Relaxed surfaces of BaTaN2 (P4/nmm)

Miller indices refer to the conventional cell with roughly a = 4.0 Å, c = 8.3 Å. A slab's termination, or an adsorbate's site, needn't be the most stable one. Unless it was free, the lattice is the bulk crystal's, which may come from another functional.

A (001) slab (4 Ba, 8 N and 4 Ta atoms, net moment 0.8 μB), relaxed in r2SCAN:
16
Lattice="4.0655 0 0 0 4.0655 0 0 0 29.9881" pbc="T T F"
Ba 1.016 1.016 7.775
N 3.049 3.049 8.403
Ta 3.049 3.049 10.241
N 3.049 1.016 10.956
N 1.016 3.049 10.956
Ta 1.016 1.016 11.5
N 1.016 1.016 13.379
Ba 3.049 3.049 13.751
Ba 1.016 1.016 16.237
N 3.049 3.049 16.609
Ta 3.049 3.049 18.488
N 3.049 1.016 19.032
N 1.016 3.049 19.032
Ta 1.016 1.016 19.747
N 1.016 1.016 21.585
Ba 3.049 3.049 22.213

A (001) slab with N4Ta2 beyond the crystal's formula (6 Ba, 16 N and 8 Ta atoms, net moment 1 μB), relaxed in r2SCAN:
30
Lattice="4.0655 0 0 0 8.1311 0 0 0 29.9881" pbc="T T F"
Ba 1.016 3.037 7.763
N 3.049 1.408 8.498
N 3.049 4.678 8.479
Ta 3.049 1.059 10.244
Ta 3.049 5.037 10.222
N 3.049 7.106 10.696
N 1.016 5.005 10.932
N 1.016 1.086 10.95
N 3.049 3.061 11.196
Ta 1.016 7.124 11.367
Ta 1.016 3.037 11.64
N 1.016 7.113 13.225
N 1.016 3.052 13.509
Ba 3.049 5.112 13.687
Ba 3.049 0.985 13.788
Ba 1.016 7.146 16.2
Ba 1.016 3.019 16.301
N 3.049 5.079 16.48
N 3.049 1.018 16.763
Ta 3.049 5.094 18.348
Ta 3.049 1.008 18.621
N 1.016 5.07 18.792
N 3.049 7.045 19.038
N 3.049 3.126 19.056
N 1.016 1.025 19.292
Ta 1.016 7.072 19.744
Ta 1.016 3.094 19.766
N 1.016 3.453 21.509
N 1.016 6.723 21.49
Ba 3.049 5.094 22.225
